Relaxed structures: Pm-3m PbTiO3(100) on Pca21 PtGeSe(010)

5 cells of PbTiO3(100) on 2 of PtGeSe(010), with [02-1] along [101]; the film is strained by −2.8% and −3.3% in the plane and +2.8% along its normal. The learned potential PET-MAD placed the film on the substrate, for up to three pairs of terminations. DFT then relaxed up to 6 Å on each side of the interface, with the rest of the substrate held and the rest of the film rigid, and the same atoms of each slab alone.

The interface (32 Ge, 75 O, 25 Pb, 32 Pt, 32 Se and 25 Ti atoms), relaxed in r2SCAN+rVV10:
221
Lattice="6.0099 6.0374 0 -6.0099 6.0374 0 0 0 57.6" pbc="T T F"
Se 0.707 3.715 6.834
Se -2.299 5.343 6.836
Se 3.711 5.343 6.836
Se 0.707 9.752 6.834
Pt 2.983 3.028 7.713
Pt -0.019 6.031 7.711
Pt 5.991 6.031 7.711
Pt 2.983 9.065 7.713
Ge -0.721 2.317 8.247
Ge -3.727 6.742 8.248
Ge 2.283 6.742 8.248
Ge -0.721 8.354 8.247
Ge 2.249 3.743 9.893
Ge -0.757 5.313 9.889
Ge 5.253 5.313 9.889
Ge 2.249 9.781 9.893
Pt -0.008 3.059 10.546
Pt -3.014 5.999 10.546
Pt 2.996 5.999 10.546
Pt -0.008 9.096 10.546
Se 0.676 0.713 11.29
Se 0.676 6.75 11.29
Se -2.325 8.344 11.292
Se 3.685 8.344 11.292
Se 0.693 3.721 12.968
Se -2.312 5.335 12.968
Se 3.698 5.335 12.968
Se 0.693 9.759 12.968
Pt 0.022 0.053 13.72
Pt 0.022 6.091 13.72
Pt -2.983 9.003 13.72
Pt 3.027 9.003 13.72
Ge -0.708 2.304 14.421
Ge -3.713 6.752 14.421
Ge 2.297 6.752 14.421
Ge -0.708 8.341 14.421
Ge -3.713 3.734 15.945
Ge 2.297 3.734 15.945
Ge -0.708 5.322 15.945
Ge -0.708 11.36 15.945
Pt 0.022 3.072 16.646
Pt -2.983 5.984 16.646
Pt 3.027 5.984 16.646
Pt 0.022 9.11 16.646
Se 0.693 0.703 17.398
Se 0.693 6.74 17.398
Se -2.312 8.354 17.398
Se 3.698 8.354 17.398
Se 0.693 3.721 19.061
Se -2.312 5.335 19.061
Se 3.698 5.335 19.061
Se 0.693 9.759 19.061
Pt 0.022 0.053 19.812
Pt 0.022 6.091 19.812
Pt -2.983 9.003 19.812
Pt 3.027 9.003 19.812
Ge -0.708 2.304 20.513
Ge -3.713 6.752 20.513
Ge 2.297 6.752 20.513
Ge -0.708 8.341 20.513
Ge -3.713 3.734 22.038
Ge 2.297 3.734 22.038
Ge -0.708 5.322 22.038
Ge -0.708 11.36 22.038
Pt 0.022 3.072 22.739
Pt -2.983 5.984 22.739
Pt 3.027 5.984 22.739
Pt 0.022 9.11 22.739
Se 0.693 0.703 23.49
Se 0.693 6.74 23.49
Se -2.312 8.354 23.49
Se 3.698 8.354 23.49
Se 0.675 3.723 25.18
Se -2.318 5.331 25.177
Se 3.688 5.337 25.169
Se 0.693 9.767 25.166
Pt 0.001 0.048 25.92
Pt 0.007 6.072 25.932
Pt -3.005 9.029 25.917
Pt 3.027 9.018 25.933
Ge -0.732 2.296 26.645
Ge -3.761 6.779 26.563
Ge 2.255 6.779 26.566
Ge -0.75 8.331 26.558
Ge -3.667 3.721 28.202
Ge 2.322 3.761 28.188
Ge -0.666 5.34 28.224
Ge -0.684 11.377 28.182
Pt -2.962 6.033 28.742
Pt 3.043 6.065 28.744
Pt 0.04 9.079 28.73
Pt 0.058 3.058 28.851
Se -2.224 8.364 29.541
Se -5.219 6.726 29.575
Se 0.783 6.796 29.581
Se -2.249 2.336 29.672
Pb 0.757 3.768 31.778
O 1.037 9.6 32.541
Pb -0.262 0.292 32.64
O 2.823 4.402 32.634
Pb -3.034 4.901 32.59
Pb 1.959 7.42 32.635
O -0.944 2.546 32.699
O -0.064 5.606 32.657
O -4.023 7.287 32.68
Pb -1.812 8.499 32.685
O 3.87 6.553 34.262
O -2.07 6.533 34.416
O 0.411 7.722 34.41
O 2.777 8.964 34.384
O -0.926 10.178 34.408
Ti 3.19 4.81 34.495
O -4.369 5.3 34.489
Ti -0.306 5.914 34.48
Ti 0.826 9.63 34.525
Ti -1.454 2.438 34.572
Ti -3.939 7.24 34.651
O 0.256 1.502 34.77
O 2.798 2.889 34.766
O -0.861 4.143 34.869
O 1.505 5.357 34.873
O 0.915 9.545 36.537
O -1.548 2.23 36.619
Pb 0.884 3.672 36.642
Pb -2.713 4.809 36.635
O 3.399 4.782 36.627
O -3.821 7.077 36.641
Pb 2.046 7.21 36.618
O -0.329 6.026 36.668
Pb 5.62 6.014 36.672
Pb -1.538 8.413 36.658
O 0.304 1.735 38.628
Ti -1.499 2.339 38.628
O 2.708 2.943 38.628
O -0.898 4.15 38.628
Ti 3.309 4.754 38.628
O -4.504 5.358 38.628
O 1.506 5.358 38.628
Ti -0.297 5.961 38.628
O -2.1 6.565 38.628
O 3.91 6.565 38.628
Ti -3.903 7.169 38.628
O 0.304 7.773 38.628
O 2.708 8.98 38.628
Ti 0.905 9.584 38.628
O -0.898 10.188 38.628
O -1.499 2.339 40.648
Pb 0.905 3.546 40.648
Pb -2.701 4.754 40.648
O 3.309 4.754 40.648
O -0.297 5.961 40.648
Pb 5.713 5.961 40.648
O -3.903 7.169 40.648
Pb 2.107 7.169 40.648
Pb -1.499 8.376 40.648
O 0.905 9.584 40.648
O 0.304 1.735 42.667
Ti -1.499 2.339 42.667
O 2.708 2.943 42.667
O -0.898 4.15 42.667
Ti 3.309 4.754 42.667
O -4.504 5.358 42.667
O 1.506 5.358 42.667
Ti -0.297 5.961 42.667
O -2.1 6.565 42.667
O 3.91 6.565 42.667
Ti -3.903 7.169 42.667
O 0.304 7.773 42.667
O 2.708 8.98 42.667
Ti 0.905 9.584 42.667
O -0.898 10.188 42.667
O -1.499 2.339 44.687
Pb 0.905 3.546 44.687
Pb -2.701 4.754 44.687
O 3.309 4.754 44.687
O -0.297 5.961 44.687
Pb 5.713 5.961 44.687
O -3.903 7.169 44.687
Pb 2.107 7.169 44.687
Pb -1.499 8.376 44.687
O 0.905 9.584 44.687
Ti -1.521 2.356 46.649
Ti 3.287 4.771 46.649
Ti -0.319 5.978 46.649
Ti -3.925 7.186 46.649
Ti 0.883 9.601 46.649
O 0.318 1.718 46.681
O 2.745 2.925 46.676
O -0.861 4.132 46.676
O -4.466 5.34 46.676
O 1.52 5.34 46.681
O -2.086 6.548 46.681
O 3.947 6.547 46.676
O 0.341 7.755 46.676
O 2.722 8.963 46.681
O -0.884 10.17 46.681
O -1.472 2.323 48.716
O 3.336 4.738 48.716
O -0.27 5.946 48.716
O -3.875 7.153 48.716
O 0.932 9.568 48.716
Pb 0.837 3.583 48.83
Pb -2.769 4.791 48.83
Pb 5.645 5.998 48.83
Pb 2.039 7.206 48.83
Pb -1.567 8.413 48.83
Ti -1.535 2.359 50.577
Ti 3.273 4.774 50.577
Ti -0.333 5.981 50.577
Ti -3.939 7.189 50.577
Ti 0.869 9.604 50.577
O 2.758 2.919 50.715
O -0.848 4.127 50.715
O -4.454 5.334 50.715
O 3.96 6.542 50.715
O 0.354 7.749 50.715
O 0.329 1.714 50.772
O 1.531 5.337 50.772
O -2.075 6.544 50.772
O 2.733 8.959 50.772
O -0.873 10.167 50.772

The strained slab of Pm-3m PbTiO3(100) alone (75 O, 25 Pb and 25 Ti atoms), relaxed in r2SCAN+rVV10:
125
Lattice="6.0099 6.0374 0 -6.0099 6.0374 0 0 0 32" pbc="T T F"
O -1.451 2.433 6.933
Pb 0.825 3.195 6.914
Pb -2.781 4.402 6.914
O 3.357 4.848 6.933
O -0.25 6.056 6.933
Pb 2.027 6.817 6.914
O -3.855 7.263 6.933
Pb -1.579 8.025 6.914
O 0.953 9.679 6.933
Pb -0.377 11.647 6.914
O 0.365 1.865 8.849
O 1.567 5.488 8.849
O -2.039 6.696 8.849
O 2.769 9.111 8.849
O -0.837 10.318 8.849
Ti -1.502 2.261 8.853
O 2.729 2.971 8.902
O -0.877 4.178 8.902
Ti 3.306 4.676 8.853
O -4.483 5.386 8.901
Ti -0.3 5.883 8.853
O 3.931 6.593 8.902
Ti -3.906 7.091 8.853
O 0.325 7.801 8.902
Ti 0.902 9.505 8.853
O -1.469 2.385 10.929
O 3.339 4.8 10.929
O -0.267 6.008 10.929
O -3.872 7.216 10.929
O 0.935 9.63 10.929
Pb 0.896 3.427 10.951
Pb -2.71 4.635 10.951
Pb 5.704 5.842 10.951
Pb 2.098 7.05 10.951
Pb -1.507 8.257 10.951
O 0.323 1.731 12.934
Ti -1.48 2.335 12.934
O 2.727 2.938 12.934
O -0.879 4.146 12.934
Ti 3.328 4.75 12.934
O -4.485 5.353 12.934
O 1.525 5.353 12.934
Ti -0.278 5.957 12.934
O -2.081 6.561 12.934
O 3.929 6.561 12.934
Ti -3.884 7.165 12.934
O 0.323 7.768 12.934
O 2.727 8.976 12.934
Ti 0.924 9.579 12.934
O -0.879 10.183 12.934
O -1.48 2.335 14.953
Pb 0.924 3.542 14.953
Pb -2.682 4.75 14.953
O 3.328 4.75 14.953
O -0.278 5.957 14.953
Pb 5.732 5.957 14.953
O -3.884 7.165 14.953
Pb 2.126 7.165 14.953
Pb -1.48 8.372 14.953
O 0.924 9.579 14.953
O 0.323 1.731 16.973
Ti -1.48 2.335 16.973
O 2.727 2.938 16.973
O -0.879 4.146 16.973
Ti 3.328 4.75 16.973
O -4.485 5.353 16.973
O 1.525 5.353 16.973
Ti -0.278 5.957 16.973
O -2.081 6.561 16.973
O 3.929 6.561 16.973
Ti -3.884 7.165 16.973
O 0.323 7.768 16.973
O 2.727 8.976 16.973
Ti 0.924 9.579 16.973
O -0.879 10.183 16.973
O -1.48 2.335 18.992
Pb 0.924 3.542 18.992
Pb -2.682 4.75 18.992
O 3.328 4.75 18.992
O -0.278 5.957 18.992
Pb 5.732 5.957 18.992
O -3.884 7.165 18.992
Pb 2.126 7.165 18.992
Pb -1.48 8.372 18.992
O 0.924 9.579 18.992
O 0.337 1.714 20.986
Ti -1.502 2.351 20.954
O 2.764 2.92 20.981
O -0.842 4.128 20.981
Ti 3.306 4.766 20.954
O -4.448 5.335 20.981
O 1.539 5.336 20.986
Ti -0.3 5.974 20.954
O -2.067 6.543 20.986
O 3.966 6.543 20.981
Ti -3.906 7.181 20.954
O 0.36 7.75 20.981
O 2.741 8.958 20.986
Ti 0.902 9.596 20.954
O -0.865 10.166 20.986
O -1.453 2.319 23.021
O 3.355 4.734 23.021
O -0.251 5.941 23.021
O -3.857 7.149 23.021
O 0.951 9.564 23.021
Pb 0.856 3.579 23.135
Pb -2.75 4.786 23.135
Pb 5.664 5.994 23.135
Pb 2.058 7.201 23.135
Pb -1.548 8.409 23.135
Ti -1.516 2.355 24.882
Ti 3.291 4.769 24.882
Ti -0.314 5.977 24.882
Ti -3.92 7.185 24.882
Ti 0.887 9.6 24.882
O 2.777 2.915 25.02
O -0.829 4.122 25.02
O -4.435 5.33 25.02
O 3.978 6.537 25.02
O 0.373 7.745 25.02
O 0.348 1.71 25.077
O 1.55 5.333 25.077
O -2.056 6.54 25.077
O 2.752 8.955 25.077
O -0.854 10.162 25.077

The interface (32 Ge, 75 O, 25 Pb, 32 Pt, 32 Se and 25 Ti atoms), relaxed in r2SCAN+rVV10:
221
Lattice="6.0099 6.0374 0 -6.0099 6.0374 0 0 0 57.6" pbc="T T F"
Se 0.707 3.715 7.014
Se -2.299 5.343 7.016
Se 3.711 5.343 7.016
Se 0.707 9.752 7.014
Pt 2.983 3.028 7.893
Pt -0.019 6.031 7.891
Pt 5.991 6.031 7.891
Pt 2.983 9.065 7.893
Ge -0.721 2.317 8.427
Ge -3.727 6.742 8.428
Ge 2.283 6.742 8.428
Ge -0.721 8.354 8.427
Ge 2.249 3.743 10.072
Ge -0.757 5.313 10.069
Ge 5.253 5.313 10.069
Ge 2.249 9.781 10.072
Pt -0.008 3.059 10.725
Pt -3.014 5.999 10.726
Pt 2.996 5.999 10.726
Pt -0.008 9.096 10.725
Se 0.676 0.713 11.47
Se 0.676 6.75 11.47
Se -2.325 8.344 11.472
Se 3.685 8.344 11.472
Se 0.693 3.721 13.147
Se -2.312 5.335 13.147
Se 3.698 5.335 13.147
Se 0.693 9.759 13.147
Pt 0.022 0.053 13.899
Pt 0.022 6.091 13.899
Pt -2.983 9.003 13.899
Pt 3.027 9.003 13.899
Ge -0.708 2.304 14.6
Ge -3.713 6.752 14.6
Ge 2.297 6.752 14.6
Ge -0.708 8.341 14.6
Ge -3.713 3.734 16.125
Ge 2.297 3.734 16.125
Ge -0.708 5.322 16.125
Ge -0.708 11.36 16.125
Pt 0.022 3.072 16.826
Pt -2.983 5.984 16.826
Pt 3.027 5.984 16.826
Pt 0.022 9.11 16.826
Se 0.693 0.703 17.577
Se 0.693 6.74 17.577
Se -2.312 8.354 17.577
Se 3.698 8.354 17.577
Se 0.693 3.721 19.24
Se -2.312 5.335 19.24
Se 3.698 5.335 19.24
Se 0.693 9.759 19.24
Pt 0.022 0.053 19.991
Pt 0.022 6.091 19.991
Pt -2.983 9.003 19.991
Pt 3.027 9.003 19.991
Ge -0.708 2.304 20.693
Ge -3.713 6.752 20.693
Ge 2.297 6.752 20.693
Ge -0.708 8.341 20.693
Ge -3.713 3.734 22.217
Ge 2.297 3.734 22.217
Ge -0.708 5.322 22.217
Ge -0.708 11.36 22.217
Pt 0.022 3.072 22.918
Pt -2.983 5.984 22.918
Pt 3.027 5.984 22.918
Pt 0.022 9.11 22.918
Se 0.693 0.703 23.67
Se 0.693 6.74 23.67
Se -2.312 8.354 23.67
Se 3.698 8.354 23.67
Se 0.676 3.726 25.364
Se -2.328 5.341 25.36
Se 3.679 5.329 25.351
Se 0.671 9.767 25.351
Pt -0.009 0.037 26.1
Pt 0 6.079 26.123
Pt -3.006 9.024 26.121
Pt 2.998 9.028 26.096
Ge -0.775 2.279 26.748
Ge -3.777 6.778 26.764
Ge 2.254 6.777 26.754
Ge -0.754 8.329 26.764
Ge -3.678 3.726 28.376
Ge 2.313 3.744 28.398
Ge -0.702 5.317 28.397
Ge -0.671 11.385 28.386
Pt 0.028 3.012 28.915
Pt -2.991 6.04 28.931
Pt 3.04 6.054 28.931
Pt 0.034 9.074 28.937
Se 0.784 6.78 29.744
Se -2.222 2.312 29.769
Se -5.236 6.762 29.77
Se -2.233 8.336 29.759
O 1.574 2.663 32.304
O 2.814 6.224 32.298
O -3.217 6.245 32.359
O 1.6 8.676 32.404
O 0.364 11.049 32.386
O -0.823 1.431 32.493
O -2.005 3.874 32.491
O 0.382 5.052 32.519
Ti 1.053 6.839 32.51
Ti -2.679 8.068 32.518
Ti -0.225 3.21 32.638
Ti -3.827 4.448 32.621
Ti 4.628 5.668 32.636
O -0.814 7.468 32.572
O -2.025 9.882 32.575
Pb -1.381 5.705 34.23
Pb -0.252 9.206 34.241
Pb 2.205 4.442 34.329
Pb 3.377 8.079 34.449
O -0.155 3.201 34.478
O -3.844 4.464 34.458
O 4.564 5.699 34.479
Pb -5.006 6.864 34.527
O 1.082 6.869 34.453
O -2.723 8.042 34.453
O -0.812 1.428 36.49
O 1.578 2.61 36.52
Ti -0.211 3.254 36.544
O -2.021 3.828 36.483
Ti -3.821 4.44 36.539
O 0.402 5.048 36.51
Ti 4.589 5.642 36.542
O -3.236 6.256 36.518
O 2.798 6.279 36.524
Ti 0.988 6.859 36.493
O -0.817 7.465 36.468
Ti -2.611 8.065 36.506
O 1.595 8.675 36.516
O -2.038 9.883 36.495
O 0.386 11.104 36.501
O -0.216 3.239 38.502
O -3.822 4.446 38.502
Pb 2.188 4.446 38.502
Pb -1.418 5.654 38.502
O 4.592 5.654 38.502
Pb -5.024 6.861 38.502
O 0.986 6.861 38.502
O -2.62 8.069 38.502
Pb 3.39 8.069 38.502
Pb -0.216 9.276 38.502
O -0.817 1.428 40.522
O 1.587 2.635 40.522
Ti -0.216 3.239 40.522
O -2.019 3.843 40.522
Ti -3.822 4.446 40.522
O 0.385 5.05 40.522
Ti 4.592 5.654 40.522
O -3.221 6.258 40.522
O 2.789 6.258 40.522
Ti 0.986 6.861 40.522
O -0.817 7.465 40.522
Ti -2.62 8.069 40.522
O 1.587 8.673 40.522
O -2.019 9.88 40.522
O 0.385 11.088 40.522
O -0.216 3.239 42.542
O -3.822 4.446 42.542
Pb 2.188 4.446 42.542
Pb -1.418 5.654 42.542
O 4.592 5.654 42.542
Pb -5.024 6.861 42.542
O 0.986 6.861 42.542
O -2.62 8.069 42.542
Pb 3.39 8.069 42.542
Pb -0.216 9.276 42.542
O -0.817 1.428 44.561
O 1.587 2.635 44.561
Ti -0.216 3.239 44.561
O -2.019 3.843 44.561
Ti -3.822 4.446 44.561
O 0.385 5.05 44.561
Ti 4.592 5.654 44.561
O -3.221 6.258 44.561
O 2.789 6.258 44.561
Ti 0.986 6.861 44.561
O -0.817 7.465 44.561
Ti -2.62 8.069 44.561
O 1.587 8.673 44.561
O -2.019 9.88 44.561
O 0.385 11.088 44.561
Pb 2.316 4.372 46.547
Pb -1.29 5.579 46.547
Pb -4.896 6.787 46.547
Pb 3.518 7.994 46.547
Pb -0.088 9.202 46.547
O -0.27 3.271 46.566
O -3.876 4.479 46.566
O 4.537 5.686 46.566
O 0.931 6.894 46.566
O -2.674 8.101 46.566
O -0.936 1.473 48.645
O 1.567 2.663 48.581
Ti -0.143 3.206 48.641
O -2.038 3.871 48.581
Ti -3.749 4.413 48.641
O 0.266 5.095 48.645
Ti 4.665 5.621 48.641
O -3.34 6.303 48.645
O 2.769 6.286 48.581
Ti 1.059 6.828 48.641
O -0.836 7.493 48.581
Ti -2.547 8.036 48.641
O 1.468 8.718 48.645
O -2.138 9.925 48.645
O 0.365 11.116 48.581
O -0.316 3.275 50.556
Pb 2.52 4.305 50.569
O -3.922 4.482 50.556
Pb -1.086 5.513 50.569
O 4.492 5.69 50.556
Pb -4.692 6.72 50.569
O 0.886 6.897 50.556
Pb 3.722 7.928 50.569
O -2.72 8.105 50.556
Pb 0.116 9.135 50.569

The strained slab of Pm-3m PbTiO3(100) alone (75 O, 25 Pb and 25 Ti atoms), relaxed in r2SCAN+rVV10:
125
Lattice="6.0099 6.0374 0 -6.0099 6.0374 0 0 0 32" pbc="T T F"
O -2.099 9.946 6.903
O 0.323 11.181 6.918
O -0.898 1.496 7.047
O 1.513 2.685 6.95
O -2.091 3.914 7.009
O 0.312 5.118 6.972
O 2.725 6.336 6.993
O -0.891 7.522 6.962
O 1.52 8.732 6.962
Ti -0.253 3.29 7.14
Ti -3.925 4.468 7.138
Ti 4.521 5.652 7.137
O -3.287 6.324 7.06
Ti 0.919 6.902 7.143
Ti -2.659 8.142 7.136
Pb -1.508 5.681 8.782
Pb -5.076 6.896 8.783
Pb 3.354 8.093 8.777
O -0.26 3.329 9.002
O -3.938 4.489 9
Pb 2.131 4.48 8.966
O 4.524 5.662 8.994
O 0.902 6.937 8.997
O -2.685 8.197 8.994
Pb -0.262 9.278 9.038
O -0.884 1.489 11.043
O 1.521 2.727 11.043
O -2.092 3.909 11.046
O -3.302 6.326 11.037
O 2.716 6.317 11.028
O -0.885 7.554 11.025
O 1.497 8.739 11.046
O -2.097 9.947 11.046
Ti -0.291 3.283 11.06
Ti -3.879 4.49 11.064
O 0.309 5.118 11.057
Ti 4.536 5.709 11.072
Ti 0.923 6.896 11.075
Ti -2.697 8.106 11.077
O 0.308 11.137 11.051
O -0.286 3.296 13.038
O -3.892 4.503 13.038
Pb 2.118 4.503 13.038
Pb -1.488 5.711 13.038
O 4.522 5.711 13.038
Pb -5.094 6.918 13.038
O 0.916 6.918 13.038
O -2.69 8.126 13.038
Pb 3.32 8.126 13.038
Pb -0.286 9.333 13.038
O -0.887 1.484 15.057
O 1.517 2.692 15.057
Ti -0.286 3.296 15.057
O -2.089 3.899 15.057
Ti -3.892 4.503 15.057
O 0.315 5.107 15.057
Ti 4.522 5.711 15.057
O -3.291 6.314 15.057
O 2.719 6.314 15.057
Ti 0.916 6.918 15.057
O -0.887 7.522 15.057
Ti -2.69 8.126 15.057
O 1.517 8.729 15.057
O -2.089 9.937 15.057
O 0.315 11.144 15.057
O -0.286 3.296 17.077
O -3.892 4.503 17.077
Pb 2.118 4.503 17.077
Pb -1.488 5.711 17.077
O 4.522 5.711 17.077
Pb -5.094 6.918 17.077
O 0.916 6.918 17.077
O -2.69 8.126 17.077
Pb 3.32 8.126 17.077
Pb -0.286 9.333 17.077
O -0.887 1.484 19.096
O 1.517 2.692 19.096
Ti -0.286 3.296 19.096
O -2.089 3.899 19.096
Ti -3.892 4.503 19.096
O 0.315 5.107 19.096
Ti 4.522 5.711 19.096
O -3.291 6.314 19.096
O 2.719 6.314 19.096
Ti 0.916 6.918 19.096
O -0.887 7.522 19.096
Ti -2.69 8.126 19.096
O 1.517 8.729 19.096
O -2.089 9.937 19.096
O 0.315 11.144 19.096
O -0.341 3.328 21.101
Pb 2.246 4.429 21.083
O -3.947 4.535 21.101
Pb -1.36 5.636 21.083
O 4.467 5.743 21.101
Pb -4.966 6.844 21.083
O 0.861 6.95 21.101
Pb 3.448 8.051 21.083
O -2.745 8.158 21.101
Pb -0.158 9.258 21.083
O 1.497 2.72 23.116
O -2.109 3.927 23.116
O 2.699 6.342 23.116
O -0.907 7.55 23.116
O 0.295 11.172 23.116
O -1.006 1.529 23.181
Ti -0.214 3.262 23.177
O 3.802 3.944 23.181
Ti -3.82 4.47 23.177
O 0.196 5.152 23.181
Ti 4.594 5.677 23.177
O -3.41 6.359 23.181
Ti 0.988 6.885 23.177
Ti -2.618 8.092 23.177
O 1.398 8.774 23.181
O -0.386 3.332 25.091
Pb 2.449 4.362 25.104
O -3.992 4.539 25.091
Pb -1.157 5.569 25.104
O 4.422 5.747 25.091
Pb -4.763 6.777 25.104
O 0.816 6.954 25.091
Pb 3.651 7.984 25.104
O -2.79 8.161 25.091
Pb 0.045 9.192 25.104
